Relaxed surfaces of SScAs (P3m1)

Miller indices refer to the conventional cell with roughly a = 3.7 Å, c = 26.4 Å. A slab's termination, or an adsorbate's site, needn't be the most stable one. Unless it was free, the lattice is the bulk crystal's, which may come from another functional.

A (0001) slab (5 As, 5 S and 5 Sc atoms), relaxed in r2SCAN with the first 9 atoms held:
15
Lattice="3.7189 0 0 -1.8594 3.2206 0 0 0 37.995" pbc="T T F"
As 1.859 1.074 12.557
S 0 0 15.457
Sc 0 2.147 16.721
As 1.859 1.074 18.517
Sc 0 0 20.044
S 0 2.147 21.652
Sc 1.859 1.074 23.223
S 0 0 24.637
Sc 0 2.147 26.04
As 1.859 1.074 7.458
As 0 0 8.768
As 0 2.147 11.248
S 1.859 1.074 27.621
Sc 0 0 29.326
S 0 2.147 30.546

A (0001) slab (5 As, 5 S and 5 Sc atoms), relaxed in r2SCAN with the first 9 atoms held:
15
Lattice="3.7189 0 0 -1.8594 3.2206 0 0 0 38.275" pbc="T T F"
Sc 0 0 12.037
S 0 2.147 13.645
Sc 1.859 1.074 15.216
S 0 0 16.63
Sc 0 2.147 18.033
S 1.859 1.074 19.616
Sc 0 0 21.294
S 0 2.147 22.538
As 1.859 1.074 25.718
S 0 0 7.467
Sc 0 2.147 8.68
As 1.859 1.074 10.534
As 0 0 27.032
As 0 2.147 29.581
As 1.859 1.074 30.894
